Relaxed structures from a DFT study of the gas-phase oxidative addition Rh(acac)(CO) + SiH2Cl2 → Rh(SiH2Cl)(acac)Cl(CO); acac: acetylacetonate

They can include metastable forms and fragments. Learned potentials proposed many of the starting structures.

A free molecule (6 C, 2 Cl, 9 H, 3 O, 1 Rh and 1 Si atoms, singlet), relaxed in ωB97X-D3(BJ):
22
pbc="F F F"
Rh 1.357 1.232 0.054
C -2.589 0.705 -1.521
H -3.465 0.127 -1.197
H -2.854 1.769 -1.605
H -2.276 0.361 -2.519
C -1.421 0.553 -0.582
O -0.441 1.33 -0.837
C -1.48 -0.389 0.458
H -2.39 -0.982 0.543
C -0.482 -0.595 1.421
C -0.705 -1.586 2.534
H -1.7 -2.046 2.493
H -0.57 -1.076 3.5
H 0.066 -2.369 2.468
O 0.65 -0.003 1.463
C 2.085 2.361 -1.258
O 2.535 3.028 -2.057
Cl 3.424 1.118 1.08
Si 2.549 -0.505 -0.808
H 2.803 -1.587 0.155
H 3.709 -0.115 -1.628
Cl 1.194 -1.33 -2.159

The reactants' complex (6 C, 2 Cl, 9 H, 3 O, 1 Rh and 1 Si atoms, singlet), relaxed in ωB97X-D3(BJ):
22
pbc="F F F"
Rh -1.337 1.25 0.759
C 2.701 2.257 -0.274
H 3.602 1.636 -0.369
H 2.817 2.969 0.555
H 2.579 2.841 -1.201
C 1.454 1.432 -0.062
O 0.472 2.063 0.413
C 1.485 0.055 -0.431
H 2.432 -0.319 -0.821
C 0.445 -0.858 -0.353
C 0.65 -2.283 -0.794
H -0.06 -2.528 -1.599
H 1.672 -2.455 -1.155
H 0.447 -2.964 0.047
O -0.741 -0.575 0.087
C -1.976 2.856 1.387
O -2.372 3.856 1.777
Cl -4.316 -2.954 0.568
Si -2.564 -1.849 0.316
H -2.413 -1.894 -1.142
H -1.666 -2.531 1.254
Cl -3.311 -0.004 1.04

An intermediate (6 C, 2 Cl, 9 H, 3 O, 1 Rh and 1 Si atoms, singlet), relaxed in ωB97X-D3(BJ):
22
pbc="F F F"
Rh -1.231 0.719 0.933
C 1.009 -2.888 0.195
H 2.022 -3.081 -0.182
H 0.272 -3.361 -0.471
H 0.893 -3.347 1.188
C 0.701 -1.414 0.298
O -0.463 -1.142 0.732
C 1.677 -0.472 -0.07
H 2.634 -0.855 -0.421
C 1.533 0.923 0.002
C 2.691 1.809 -0.389
H 2.962 2.444 0.469
H 3.569 1.234 -0.71
H 2.372 2.478 -1.203
O 0.495 1.564 0.376
C -1.953 2.409 1.164
O -2.392 3.454 1.3
Cl -4.818 -0.996 -1.391
Si -3.151 0.043 -0.715
H -3.476 1.445 -1.018
H -2.05 -0.601 -1.448
Cl -3.296 -0.365 1.364
